Relaxed structures: C2/c Cu6Sn5(110) on Fm-3m KH(100)

2 cells of Cu6Sn5(110) on 8 of KH(100), with [1-12] along [010]; the film is strained by +3.2% and −4.2% in the plane and +0.8% along its normal. The learned potential PET-MAD placed the film on the substrate, for up to three pairs of terminations. DFT then relaxed up to 6 Å on each side of the interface, with the rest of the substrate held and the rest of the film rigid, and the same atoms of each slab alone.

The interface (48 Cu, 56 H, 56 K and 40 Sn atoms), relaxed in r2SCAN+rVV10:
200
Lattice="-7.9528 7.9528 0 -3.9764 -11.9292 0 0 0 44.8" pbc="T T F"
K -3.977 -7.953 7.136
K -7.953 -3.977 7.136
K -3.977 -3.977 7.136
K -7.953 0 7.136
K -3.977 0 7.136
K 0 0 7.136
K -7.953 3.976 7.136
K -3.977 3.976 7.136
H -5.97 -5.966 7.182
H -1.994 -5.966 7.182
H -9.946 -1.99 7.182
H -5.97 -1.99 7.182
H -1.994 -1.99 7.182
H -5.97 1.987 7.182
H -1.993 1.987 7.182
H -5.97 5.963 7.182
H -3.978 -11.925 9.946
K -5.955 -9.933 9.95
H -7.954 -7.949 9.946
H -3.978 -7.949 9.946
K -9.932 -5.957 9.95
K -5.955 -5.957 9.95
H -7.954 -3.973 9.946
H -3.978 -3.973 9.946
K -9.932 -1.98 9.95
K -5.955 -1.98 9.95
K -1.979 -1.98 9.95
H -7.954 0.004 9.946
H -3.978 0.004 9.946
K -9.932 1.996 9.95
K -5.955 1.996 9.95
H -7.954 3.98 9.946
K -3.976 -7.953 12.757
H -5.965 -5.965 12.757
H -1.988 -5.965 12.757
K -7.953 -3.976 12.757
K -3.976 -3.976 12.757
H -9.941 -1.988 12.757
H -5.965 -1.988 12.757
H -1.988 -1.988 12.757
K -7.953 0 12.757
K -3.976 0 12.757
K 0 0 12.757
H -5.965 1.988 12.757
H -1.988 1.988 12.757
K -7.953 3.976 12.757
K -3.976 3.976 12.757
H -5.965 5.965 12.757
H -3.976 -7.953 15.568
K -5.965 -5.965 15.568
K -1.988 -5.965 15.568
H -7.953 -3.976 15.568
H -3.976 -3.976 15.568
K -9.941 -1.988 15.568
K -5.965 -1.988 15.568
K -1.988 -1.988 15.568
H -7.953 0 15.568
H -3.976 0 15.568
H 0 0 15.568
K -5.965 1.988 15.568
K -1.988 1.988 15.568
H -7.953 3.976 15.568
H -3.976 3.976 15.568
K -5.965 5.965 15.568
K -3.976 -7.953 18.38
H -5.965 -5.965 18.38
H -1.988 -5.965 18.38
K -7.953 -3.976 18.38
K -3.976 -3.976 18.38
H -9.941 -1.988 18.38
H -5.965 -1.988 18.38
H -1.988 -1.988 18.38
K -7.953 0 18.38
K -3.976 0 18.38
K 0 0 18.38
H -5.965 1.988 18.38
H -1.988 1.988 18.38
K -7.953 3.976 18.38
K -3.976 3.976 18.38
H -5.965 5.965 18.38
H -4.013 -11.828 21.128
K -5.851 -9.873 21.119
K -2.005 -5.994 21.134
K -1.957 -1.996 21.103
K -6.056 2.02 21.102
H -7.985 3.925 21.08
K -6.122 5.997 21.056
H -3.943 -7.989 21.2
K -5.93 -6.047 21.207
H -4.089 -3.994 21.239
K -5.915 -1.965 21.215
H -4 0.151 21.191
H -3.978 3.919 21.222
H -7.889 -4.015 21.26
K -9.91 -2.012 21.32
H -7.871 -0.052 21.271
H -2.159 -1.928 23.632
H -6.315 5.87 23.565
H -2 -5.977 23.689
K -3.305 0.335 23.814
K -4.529 3.939 23.89
K -8.242 -4.559 23.963
K -3.854 -4.06 24.109
K -8.385 4.161 24.104
K -7.747 0.212 24.187
H -9.284 -2.122 24.443
H -6.38 -6.418 24.467
H -5.437 -9.873 24.601
K -3.356 -8.025 24.593
H -6.437 2.469 24.648
H -5.313 -0.838 24.675
K -0.128 -0.364 24.761
Cu -8.914 -2.36 25.995
Cu -5.841 -9.555 26.137
Cu -6.519 2.945 26.196
Sn -6.509 -6.986 26.315
Sn -4.873 -0.939 26.483
Cu -4.24 -3.312 26.94
Sn -6.762 -3.553 27.04
Sn -4.279 2.277 27.195
Sn -9.828 -4.503 27.269
Cu -2.633 0.261 27.304
Sn -8.377 1.51 27.281
Cu -5.122 4.805 27.303
Cu -2.21 -2.127 27.398
Cu -4.38 -7.936 27.495
Cu -7.387 -1.031 27.481
Cu -4.908 -5.485 27.642
Sn -7.79 4.623 27.854
Sn -10.017 -1.238 28.04
Cu -0.489 -0.75 28.436
Cu -5.861 0.59 28.419
Cu -7.535 -5.644 28.526
Cu -2.67 -6.654 28.639
Sn -5.113 -10.083 28.742
Sn -3.046 -4.098 28.989
Cu -10.064 -5.804 29.468
Cu -10.754 -3.311 29.635
Cu -8.171 0.227 29.565
Cu -5.845 -4.225 29.703
Sn -3.059 -0.934 29.677
Cu -3.858 1.585 29.745
Cu -8.761 2.69 29.677
Sn -5.214 -6.85 29.797
Sn -6.414 -1.692 29.947
Sn -4.377 4.171 29.967
Sn -8.349 -4.191 30.733
Cu -9.201 -1.706 30.712
Cu -7.171 4.282 30.679
Sn -6.367 1.779 30.754
Cu -6.134 -8.967 31.018
Cu -4.238 -2.863 31.071
Sn -8.113 6.778 31.147
Sn -10.079 0.792 31.268
Sn -3.639 -9.977 31.861
Sn -1.651 -4.013 31.861
Cu -9.53 -6.233 32.001
Cu -7.542 -0.268 32.001
Cu -4.579 -7.425 32.281
Sn -5.424 -4.933 32.343
Cu -2.59 -1.46 32.281
Sn -3.436 1.031 32.343
Sn -7.365 -7.388 33.151
Sn -5.377 -1.423 33.151
Cu -3 -5.835 33.397
Cu -7.925 -4.85 33.375
Sn -8.588 -2.246 33.351
Cu -1.011 0.13 33.397
Cu -5.937 1.115 33.375
Sn -6.6 3.719 33.351
Cu -5.632 -9.361 33.561
Cu -3.644 -3.397 33.561
Sn -10.595 -5.077 34.141
Sn -8.607 0.887 34.141
Cu -11.176 -2.517 34.511
Cu -9.188 3.447 34.511
Cu -6.261 -3.533 34.602
Cu -4.273 2.431 34.602
Sn -3.806 -7.859 34.871
Sn -1.818 -1.894 34.871
Cu -8.816 -3.595 35.532
Cu -6.828 2.37 35.532
Cu -6.534 -8.089 35.638
Cu -4.545 -2.124 35.638
Cu -9.451 -1.139 35.637
Cu -7.463 4.825 35.637
Sn -3.611 -4.58 35.966
Sn -1.623 1.385 35.966
Sn -7.22 -5.575 36.128
Sn -5.232 0.39 36.128
Cu -9.95 -5.45 36.736
Cu -7.962 0.514 36.736
Cu -4.909 -6.623 36.814
Sn -7.048 -2.027 36.805
Cu -2.921 -0.659 36.814
Sn -5.06 3.937 36.805
Sn -10.77 -2.907 37.283
Sn -8.782 3.057 37.283
Sn -10.513 0.244 37.708
Sn -8.525 6.209 37.708

The strained slab of C2/c Cu6Sn5(110) alone (48 Cu and 40 Sn atoms), relaxed in r2SCAN+rVV10:
88
Lattice="-7.9528 7.9528 0 -3.9764 -11.9292 0 0 0 25.6" pbc="T T F"
Sn -6.676 -6.989 7.136
Sn -4.688 -1.023 7.131
Cu -6.036 -9.457 7.344
Cu -4.048 -3.491 7.343
Cu -8.772 -2.691 7.263
Cu -6.785 3.271 7.263
Sn -10.222 -4.637 7.912
Sn -6.557 -3.67 7.869
Sn -8.24 1.328 7.911
Sn -4.57 2.29 7.863
Cu -4.347 -7.947 8.209
Cu -2.358 -1.982 8.209
Cu -7.187 -1.11 8.241
Cu -5.2 4.85 8.242
Cu -4.855 -5.547 8.354
Cu -2.868 0.417 8.356
Sn -10.025 -1.207 8.835
Sn -8.036 4.757 8.834
Cu -2.628 -6.631 9.338
Cu -0.638 -0.667 9.337
Cu -7.565 -5.636 9.365
Cu -5.571 0.326 9.367
Sn -5.082 -10.043 9.669
Sn -3.094 -4.078 9.669
Cu -10.09 -5.75 10.288
Cu -8.1 0.215 10.287
Cu -10.757 -3.304 10.42
Cu -8.769 2.66 10.419
Sn -5.209 -6.884 10.511
Cu -5.834 -4.293 10.533
Sn -3.219 -0.92 10.512
Cu -3.844 1.673 10.533
Sn -6.416 -1.776 10.769
Sn -4.428 4.188 10.769
Sn -8.367 -4.181 11.516
Cu -9.201 -1.678 11.49
Sn -6.378 1.783 11.516
Cu -7.213 4.286 11.491
Cu -6.178 -8.903 11.852
Cu -4.19 -2.939 11.852
Sn -10.094 0.821 11.988
Sn -8.106 6.786 11.989
Sn -3.652 -9.972 12.651
Sn -1.663 -4.007 12.651
Cu -9.543 -6.227 12.791
Cu -7.555 -0.263 12.791
Cu -4.591 -7.419 13.07
Sn -5.437 -4.928 13.132
Cu -2.603 -1.455 13.07
Sn -3.449 1.037 13.132
Sn -7.378 -7.382 13.941
Sn -5.39 -1.418 13.941
Sn -8.601 -2.24 14.141
Sn -6.613 3.724 14.141
Cu -3.012 -5.829 14.187
Cu -7.938 -4.845 14.165
Cu -1.024 0.135 14.187
Cu -5.949 1.12 14.165
Cu -5.645 -9.356 14.351
Cu -3.657 -3.392 14.351
Sn -10.608 -5.072 14.93
Sn -8.62 0.893 14.93
Cu -11.188 -2.512 15.301
Cu -9.2 3.453 15.301
Cu -6.274 -3.528 15.392
Cu -4.286 2.437 15.392
Sn -3.818 -7.853 15.66
Sn -1.83 -1.889 15.66
Cu -8.829 -3.589 16.322
Cu -6.84 2.375 16.322
Cu -6.546 -8.084 16.427
Cu -4.558 -2.119 16.427
Cu -9.463 -1.134 16.427
Cu -7.475 4.831 16.427
Sn -3.624 -4.575 16.755
Sn -1.636 1.39 16.755
Sn -7.232 -5.569 16.918
Sn -5.244 0.395 16.918
Cu -9.963 -5.445 17.525
Cu -7.974 0.52 17.525
Cu -4.922 -6.618 17.604
Sn -7.061 -2.022 17.594
Cu -2.933 -0.653 17.604
Sn -5.073 3.943 17.594
Sn -10.783 -2.902 18.073
Sn -8.795 3.063 18.073
Sn -2.573 -7.703 18.498
Sn -0.585 -1.739 18.498

The interface (48 Cu, 56 H, 56 K and 40 Sn atoms), relaxed in r2SCAN+rVV10:
200
Lattice="-7.9528 7.9528 0 -3.9764 -11.9292 0 0 0 44.8" pbc="T T F"
K -3.977 -7.953 7.142
K -7.953 -3.977 7.142
K -3.977 -3.977 7.142
K -7.953 0 7.142
K -3.977 0 7.142
K 0 0 7.142
K -7.953 3.976 7.142
K -3.977 3.976 7.142
H -5.97 -5.966 7.188
H -1.994 -5.966 7.188
H -9.946 -1.99 7.188
H -5.97 -1.99 7.188
H -1.994 -1.99 7.188
H -5.97 1.987 7.188
H -1.993 1.987 7.188
H -5.97 5.963 7.188
H -3.978 -11.925 9.952
K -5.955 -9.933 9.955
H -7.954 -7.949 9.952
H -3.978 -7.949 9.952
K -9.932 -5.957 9.955
K -5.955 -5.957 9.955
H -7.954 -3.973 9.952
H -3.978 -3.973 9.952
K -9.932 -1.98 9.955
K -5.955 -1.98 9.955
K -1.979 -1.98 9.955
H -7.954 0.004 9.952
H -3.978 0.004 9.952
K -9.932 1.996 9.955
K -5.955 1.996 9.955
H -7.954 3.98 9.952
K -3.976 -7.953 12.762
H -5.965 -5.965 12.762
H -1.988 -5.965 12.762
K -7.953 -3.976 12.762
K -3.976 -3.976 12.762
H -9.941 -1.988 12.762
H -5.965 -1.988 12.762
H -1.988 -1.988 12.762
K -7.953 0 12.762
K -3.976 0 12.762
K 0 0 12.762
H -5.965 1.988 12.762
H -1.988 1.988 12.762
K -7.953 3.976 12.762
K -3.976 3.976 12.762
H -5.965 5.965 12.762
H -3.976 -7.953 15.574
K -5.965 -5.965 15.574
K -1.988 -5.965 15.574
H -7.953 -3.976 15.574
H -3.976 -3.976 15.574
K -9.941 -1.988 15.574
K -5.965 -1.988 15.574
K -1.988 -1.988 15.574
H -7.953 0 15.574
H -3.976 0 15.574
H 0 0 15.574
K -5.965 1.988 15.574
K -1.988 1.988 15.574
H -7.953 3.976 15.574
H -3.976 3.976 15.574
K -5.965 5.965 15.574
K -3.976 -7.953 18.386
H -5.965 -5.965 18.386
H -1.988 -5.965 18.386
K -7.953 -3.976 18.386
K -3.976 -3.976 18.386
H -9.941 -1.988 18.386
H -5.965 -1.988 18.386
H -1.988 -1.988 18.386
K -7.953 0 18.386
K -3.976 0 18.386
K 0 0 18.386
H -5.965 1.988 18.386
H -1.988 1.988 18.386
K -7.953 3.976 18.386
K -3.976 3.976 18.386
H -5.965 5.965 18.386
K -2.02 -5.887 21.096
K -9.978 -2.09 21.091
K -5.912 -1.932 21.127
K -2.024 -1.942 21.115
H -7.963 -0.071 21.148
H -4.015 3.953 21.096
H -3.857 -8.039 21.175
K -5.932 -6.082 21.157
H -4.067 -3.93 21.164
H -4.078 0.051 21.219
K -2.036 2.008 21.183
H -7.916 4.033 21.225
H -11.854 -4.032 21.254
H -7.903 -3.907 21.263
K -5.985 2.044 21.281
K -9.836 -6.008 21.368
H -2.075 -5.953 23.636
H -5.926 -9.943 23.727
H -5.763 -6.021 23.727
H -2.169 -1.931 23.651
K -8.432 -0.112 23.77
K -7.361 -4.062 23.975
K -3.952 -7.813 24.099
K -3.9 -4.116 24.143
K -0.319 -0.011 24.136
K -8.321 4.22 24.08
K -3.792 0.004 24.329
H -9.321 -6.19 24.428
H -7.085 2.062 24.408
H -9.76 -2.735 24.535
H -6.17 -1.319 24.675
K -7.323 -8.046 24.866
Cu -9.237 -6.047 26.036
Cu -6.386 -0.67 26.148
Sn -9.579 -3.479 26.311
Sn -7.207 1.86 26.256
Sn -2.629 -3.079 27.14
Sn -9.352 -0.302 27.133
Sn -4.803 -9.117 27.176
Cu -2.045 -5.764 27.249
Cu -7.226 -4.677 27.208
Sn -7.563 5.701 27.249
Cu -4.965 1.2 27.291
Cu -4.027 -11.667 27.415
Cu -5.799 3.713 27.367
Cu -7.649 -2.261 27.506
Sn -4.736 -5.932 27.749
Sn -2.662 0.012 27.874
Cu -5.399 -3.378 28.314
Cu -3.37 2.62 28.398
Cu -8.286 3.491 28.378
Sn -7.995 -6.731 28.511
Cu -10.377 -2.292 28.556
Sn -5.894 -0.792 28.758
Cu -2.978 -4.495 29.321
Cu -4.949 -10.404 29.448
Cu -5.64 -7.897 29.463
Cu -3.584 -2.019 29.476
Sn -7.932 -3.65 29.637
Sn -5.862 2.33 29.596
Cu -8.564 -1.023 29.658
Cu -6.617 4.878 29.666
Sn -11.166 -4.473 29.896
Sn -9.202 1.511 29.868
Cu -4.039 -6.359 30.559
Sn -1.205 -2.947 30.587
Cu -2.046 -0.409 30.608
Sn -3.188 -8.84 30.652
Cu -8.925 -5.683 30.9
Cu -6.95 0.338 30.942
Sn -4.936 -3.852 31.026
Sn -2.954 2.135 31.063
Sn -6.43 -6.71 31.744
Sn -4.442 -0.745 31.744
Cu -4.369 -10.918 31.884
Cu -2.381 -4.953 31.884
Cu -7.37 -4.157 32.164
Sn -8.216 -1.665 32.225
Cu -5.382 1.808 32.164
Sn -6.228 4.299 32.225
Sn -10.128 -4.135 32.977
Sn -8.139 1.83 32.977
Sn -3.438 -6.921 33.198
Sn -1.45 -0.957 33.198
Cu -5.798 -2.568 33.301
Cu -10.713 -1.615 33.28
Cu -3.81 3.397 33.301
Cu -8.725 4.35 33.28
Cu -8.417 -6.104 33.462
Cu -6.429 -0.139 33.462
Sn -5.459 -9.792 34.027
Sn -3.471 -3.828 34.027
Cu -6.018 -7.221 34.42
Cu -4.03 -1.256 34.42
Cu -9.087 -0.223 34.463
Cu -7.099 5.742 34.463
Sn -6.591 -4.607 34.75
Sn -4.603 1.358 34.75
Cu -3.703 -8.301 35.292
Cu -1.715 -2.336 35.292
Cu -4.289 -5.837 35.535
Cu -9.334 -4.813 35.514
Cu -2.301 0.128 35.535
Cu -7.345 1.152 35.514
Sn -8.428 -7.283 35.874
Sn -6.44 -1.319 35.874
Sn -9.945 -2.286 36.072
Sn -7.957 3.678 36.072
Cu -4.828 -10.146 36.67
Cu -2.84 -4.182 36.67
Cu -7.676 -3.409 36.726
Sn -9.812 1.28 36.678
Cu -5.688 2.556 36.726
Sn -7.824 7.244 36.678
Sn -5.642 -7.564 37.224
Sn -3.654 -1.599 37.224
Sn -5.369 -4.437 37.608
Sn -3.38 1.527 37.608
Cu -3.223 -8.58 37.687
Cu -1.235 -2.615 37.687

The strained slab of C2/c Cu6Sn5(110) alone (48 Cu and 40 Sn atoms), relaxed in r2SCAN+rVV10:
88
Lattice="-7.9528 7.9528 0 -3.9764 -11.9292 0 0 0 25.6" pbc="T T F"
Sn -9.516 -3.708 7.048
Sn -7.528 2.258 7.048
Cu -8.959 -6.177 7.325
Cu -6.973 -0.211 7.326
Sn -4.698 -9.06 7.92
Sn -2.703 -3.095 7.92
Sn -9.528 -0.309 7.925
Sn -7.536 5.656 7.925
Cu -4.048 -11.707 8.206
Cu -2.059 -5.742 8.206
Cu -7.151 -4.707 8.153
Cu -5.163 1.258 8.153
Cu -7.754 -2.267 8.315
Cu -5.764 3.697 8.315
Sn -4.736 -5.966 8.701
Sn -2.747 -0.001 8.701
Cu -5.403 -3.423 9.294
Cu -10.319 -2.388 9.341
Cu -3.413 2.542 9.291
Cu -8.33 3.577 9.341
Sn -7.899 -6.807 9.597
Sn -5.912 -0.843 9.597
Cu -4.968 -10.438 10.203
Cu -2.981 -4.473 10.202
Cu -5.599 -7.978 10.337
Cu -3.611 -2.013 10.336
Sn -7.975 -3.638 10.454
Cu -8.597 -1.027 10.514
Sn -5.987 2.327 10.454
Cu -6.608 4.937 10.515
Sn -11.199 -4.468 10.738
Sn -9.211 1.497 10.737
Sn -3.2 -8.89 11.449
Sn -1.212 -2.926 11.449
Cu -4.03 -6.38 11.457
Cu -2.042 -0.416 11.458
Cu -8.944 -5.646 11.804
Cu -6.956 0.318 11.803
Sn -4.923 -3.872 11.93
Sn -2.935 2.093 11.929
Sn -6.43 -6.706 12.603
Sn -4.441 -0.741 12.603
Cu -4.368 -10.914 12.743
Cu -2.38 -4.949 12.743
Cu -7.369 -4.153 13.023
Cu -5.381 1.812 13.023
Sn -8.215 -1.661 13.084
Sn -6.227 4.303 13.084
Sn -10.127 -4.131 13.836
Sn -8.139 1.834 13.836
Sn -3.438 -6.917 14.057
Cu -10.712 -1.611 14.139
Sn -1.449 -0.953 14.057
Cu -8.724 4.354 14.139
Cu -5.798 -2.564 14.16
Cu -3.809 3.401 14.16
Cu -8.416 -6.1 14.32
Cu -6.428 -0.135 14.32
Sn -5.458 -9.788 14.886
Sn -3.47 -3.824 14.886
Cu -6.017 -7.217 15.279
Cu -4.029 -1.253 15.279
Cu -9.086 -0.219 15.322
Cu -7.098 5.746 15.322
Sn -6.59 -4.603 15.609
Sn -4.602 1.362 15.609
Cu -3.702 -8.297 16.151
Cu -1.714 -2.332 16.151
Cu -4.288 -5.833 16.395
Cu -9.333 -4.809 16.373
Cu -2.3 0.132 16.395
Cu -7.345 1.156 16.373
Sn -8.428 -7.279 16.733
Sn -6.439 -1.315 16.733
Sn -9.944 -2.282 16.931
Sn -7.956 3.682 16.931
Cu -4.827 -10.142 17.529
Cu -2.839 -4.178 17.529
Sn -9.812 1.284 17.537
Sn -7.823 7.248 17.537
Cu -7.675 -3.405 17.585
Cu -5.687 2.559 17.585
Sn -5.641 -7.559 18.083
Sn -3.653 -1.595 18.083
Cu -3.222 -8.576 18.546
Sn -5.368 -4.433 18.468
Cu -1.234 -2.611 18.546
Sn -3.379 1.532 18.468

The interface (48 Cu, 56 H, 56 K and 40 Sn atoms), relaxed in r2SCAN+rVV10:
200
Lattice="-7.9528 7.9528 0 -3.9764 -11.9292 0 0 0 44.8" pbc="T T F"
K -3.977 -7.953 7.054
H -5.97 -5.966 7.1
H -1.994 -5.966 7.1
K -7.953 -3.977 7.054
K -3.977 -3.977 7.054
H -9.946 -1.99 7.1
H -5.97 -1.99 7.1
H -1.994 -1.99 7.1
K -7.953 0 7.054
K -3.977 0 7.054
K 0 0 7.054
H -5.97 1.987 7.1
H -1.993 1.987 7.1
K -7.953 3.976 7.054
K -3.977 3.976 7.054
H -5.97 5.963 7.1
H -3.978 -11.925 9.864
K -5.955 -9.933 9.867
H -7.954 -7.949 9.864
H -3.978 -7.949 9.864
K -9.932 -5.957 9.867
K -5.955 -5.957 9.867
H -7.954 -3.973 9.864
H -3.978 -3.973 9.864
K -9.932 -1.98 9.867
K -5.955 -1.98 9.867
K -1.979 -1.98 9.867
H -7.954 0.004 9.864
H -3.978 0.004 9.864
K -9.932 1.996 9.867
K -5.955 1.996 9.867
H -7.954 3.98 9.864
K -3.976 -7.953 12.674
H -5.965 -5.965 12.674
H -1.988 -5.965 12.674
K -7.953 -3.976 12.674
K -3.976 -3.976 12.674
H -9.941 -1.988 12.674
H -5.965 -1.988 12.674
H -1.988 -1.988 12.674
K -7.953 0 12.674
K -3.976 0 12.674
K 0 0 12.674
H -5.965 1.988 12.674
H -1.988 1.988 12.674
K -7.953 3.976 12.674
K -3.976 3.976 12.674
H -5.965 5.965 12.674
H -3.976 -7.953 15.486
K -5.965 -5.965 15.486
K -1.988 -5.965 15.486
H -7.953 -3.976 15.486
H -3.976 -3.976 15.486
K -9.941 -1.988 15.486
K -5.965 -1.988 15.486
K -1.988 -1.988 15.486
H -7.953 0 15.486
H -3.976 0 15.486
H 0 0 15.486
K -5.965 1.988 15.486
K -1.988 1.988 15.486
H -7.953 3.976 15.486
H -3.976 3.976 15.486
K -5.965 5.965 15.486
K -3.976 -7.953 18.298
H -5.965 -5.965 18.298
H -1.988 -5.965 18.298
K -7.953 -3.976 18.298
K -3.976 -3.976 18.298
H -9.941 -1.988 18.298
H -5.965 -1.988 18.298
H -1.988 -1.988 18.298
K -7.953 0 18.298
K -3.976 0 18.298
K 0 0 18.298
H -5.965 1.988 18.298
H -1.988 1.988 18.298
K -7.953 3.976 18.298
K -3.976 3.976 18.298
H -5.965 5.965 18.298
H -3.936 -4.048 21.041
K -6.074 -1.981 20.996
K -1.895 -1.94 20.994
H -8.003 0.002 21
H -3.985 0.005 21.026
H -8.031 3.954 21.04
H -3.963 -11.857 21.094
K -5.965 -5.966 21.133
H -7.934 -4.07 21.1
K -9.871 1.941 21.07
K -6.072 2.002 21.108
K -5.997 5.905 21.141
K -9.897 -1.988 21.155
K -1.993 1.968 21.153
H -7.888 -7.988 21.257
H -4.01 -7.898 21.423
K -3.723 -3.568 23.618
H -6.004 -2.131 23.593
H -1.855 -1.842 23.612
K -4.307 -0.141 23.685
H -6.256 1.895 23.729
H -9.89 -2.013 23.789
H -5.922 5.905 23.797
K -11.741 -4.117 23.974
K -7.965 -3.983 24.011
K -4.423 3.778 24.192
H -2.511 1.641 24.379
K -3.7 -8.183 24.5
H -5.327 -5.33 24.577
K -7.779 -0.209 24.578
K -8.046 4.153 24.639
H -9.79 1.759 25.317
Sn -2.4 1.152 26.236
Sn -4.832 -5.123 26.377
Cu -2.255 -6.005 26.841
Sn -4.31 -1.993 26.805
Sn -6.244 -7.803 26.987
Cu -0.288 -0.042 27.247
Cu -4.917 0.579 27.233
Sn -8.108 -2.761 27.31
Cu -7.297 -5.298 27.416
Sn -6.057 3.041 27.358
Sn -9.962 -5.16 27.982
Sn -1.525 -2.161 28.068
Sn -7.975 0.815 28.131
Sn -3.413 -8.061 28.201
Cu -5.715 -3.677 28.424
Cu -6.292 -1.164 28.449
Cu -3.635 2.301 28.424
Cu -8.59 3.324 28.393
Cu -8.389 -7.177 28.535
Cu -10.575 -2.642 28.496
Sn -3.224 -4.934 29.102
Sn -1.319 1.09 29.298
Cu -3.93 -2.341 29.506
Cu -8.774 -1.344 29.549
Cu -6.842 4.65 29.492
Cu -5.902 -8.252 29.592
Sn -4.547 0.279 29.906
Sn -6.538 -5.674 29.965
Cu -3.474 -9.319 30.546
Cu -1.492 -3.361 30.482
Cu -4.165 -6.866 30.661
Cu -9.168 -5.919 30.729
Sn -6.472 -2.54 30.723
Cu -2.21 -0.953 30.681
Cu -7.153 0.046 30.746
Sn -4.497 3.415 30.752
Sn -7.766 2.588 30.943
Sn -9.755 -3.387 30.969
Cu -2.563 -5.28 31.745
Sn -9.673 0.171 31.721
Sn -7.694 6.117 31.695
Cu -4.562 -11.275 31.814
Cu -7.549 -4.518 32.085
Cu -5.561 1.447 32.085
Sn -5.487 -8.725 32.222
Sn -3.499 -2.761 32.222
Sn -5.016 -5.594 32.875
Sn -3.028 0.37 32.875
Cu -10.929 -1.821 33.03
Cu -8.94 4.144 33.03
Sn -8.755 -6.538 33.37
Cu -5.92 -3.07 33.355
Sn -6.767 -0.573 33.37
Cu -3.931 2.895 33.355
Sn -8.699 -2.996 34.098
Sn -6.711 2.968 34.098
Sn -11.886 -3.86 34.349
Sn -9.898 2.104 34.349
Cu -9.282 -0.491 34.371
Cu -7.294 5.473 34.371
Cu -6.362 -7.429 34.457
Cu -4.373 -1.464 34.457
Cu -6.995 -4.97 34.568
Cu -5.007 0.995 34.568
Sn -4.074 -8.648 35.202
Sn -2.086 -2.683 35.202
Cu -4.549 -6.093 35.539
Cu -9.551 -5.103 35.526
Cu -2.561 -0.129 35.539
Cu -7.563 0.861 35.526
Sn -5.109 -3.553 36.03
Sn -3.121 2.411 36.03
Cu -10.27 0.777 36.505
Cu -8.282 6.742 36.505
Cu -7.928 -3.655 36.638
Cu -5.94 2.31 36.638
Cu -4.808 -10.746 36.655
Cu -2.82 -4.781 36.655
Sn -6.883 -6.086 36.951
Sn -4.894 -0.121 36.951
Sn -8.569 -1.094 37.06
Sn -6.581 4.871 37.06
Cu -3.132 -9.24 37.541
Cu -1.143 -3.276 37.541
Cu -6.338 -2.06 37.618
Cu -4.349 3.904 37.618
Sn -10.41 -3.772 37.779
Sn -8.421 2.193 37.779

The strained slab of C2/c Cu6Sn5(110) alone (48 Cu and 40 Sn atoms), relaxed in r2SCAN+rVV10:
88
Lattice="-7.9528 7.9528 0 -3.9764 -11.9292 0 0 0 25.6" pbc="T T F"
Sn -4.506 -5.036 7.076
Sn -2.518 0.928 7.076
Sn -6.286 -7.874 7.527
Sn -4.298 -1.909 7.527
Cu -2.212 -6.126 8.005
Sn -8.021 -2.845 8.009
Cu -0.224 -0.163 8.004
Sn -6.032 3.12 8.006
Cu -7.086 -5.358 8.058
Cu -5.098 0.607 8.058
Sn -3.53 -8.166 8.818
Sn -9.871 -5.185 8.775
Sn -1.543 -2.201 8.818
Sn -7.882 0.781 8.776
Cu -5.634 -3.685 9.138
Cu -3.646 2.279 9.137
Cu -8.291 -7.186 9.235
Cu -10.55 -2.668 9.177
Cu -6.304 -1.221 9.236
Cu -8.561 3.298 9.177
Sn -3.345 -4.892 9.929
Sn -1.357 1.072 9.928
Cu -8.786 -1.341 10.22
Cu -6.795 4.621 10.221
Cu -5.92 -8.259 10.281
Cu -3.933 -2.294 10.282
Sn -6.517 -5.691 10.655
Sn -4.528 0.274 10.655
Cu -3.483 -9.35 11.223
Cu -1.494 -3.385 11.223
Cu -4.166 -6.919 11.411
Cu -2.178 -0.955 11.411
Cu -9.148 -5.946 11.466
Sn -6.475 -2.574 11.457
Cu -7.161 0.019 11.466
Sn -4.486 3.39 11.457
Sn -9.727 -3.402 11.658
Sn -7.739 2.563 11.659
Sn -9.671 0.129 12.429
Sn -7.682 6.094 12.429
Cu -4.543 -11.283 12.495
Cu -2.555 -5.318 12.495
Cu -7.545 -4.539 12.809
Cu -5.557 1.425 12.809
Sn -5.483 -8.747 12.947
Sn -3.495 -2.782 12.947
Sn -5.012 -5.616 13.6
Sn -3.024 0.349 13.6
Cu -10.925 -1.842 13.754
Cu -8.937 4.122 13.754
Sn -8.752 -6.559 14.095
Cu -5.916 -3.091 14.079
Sn -6.763 -0.595 14.095
Cu -3.928 2.873 14.079
Sn -8.695 -3.018 14.823
Sn -6.707 2.947 14.823
Sn -11.882 -3.882 15.074
Cu -9.278 -0.513 15.096
Sn -9.894 2.083 15.074
Cu -7.29 5.452 15.096
Cu -6.358 -7.45 15.181
Cu -4.37 -1.486 15.181
Cu -6.991 -4.991 15.293
Cu -5.003 0.973 15.293
Sn -4.07 -8.669 15.927
Sn -2.082 -2.705 15.927
Cu -4.546 -6.115 16.264
Cu -9.547 -5.125 16.251
Cu -2.557 -0.15 16.264
Cu -7.559 0.84 16.251
Sn -5.106 -3.575 16.755
Sn -3.117 2.39 16.755
Cu -10.266 0.755 17.229
Cu -8.278 6.72 17.229
Cu -4.804 -10.767 17.38
Cu -2.816 -4.803 17.38
Cu -7.924 -3.676 17.362
Cu -5.936 2.288 17.362
Sn -6.879 -6.107 17.675
Sn -4.89 -0.143 17.675
Sn -8.565 -1.115 17.784
Sn -6.577 4.849 17.784
Cu -3.128 -9.262 18.265
Cu -1.139 -3.297 18.265
Cu -6.334 -2.082 18.343
Cu -4.345 3.883 18.343
Sn -10.406 -3.793 18.503
Sn -8.418 2.171 18.503
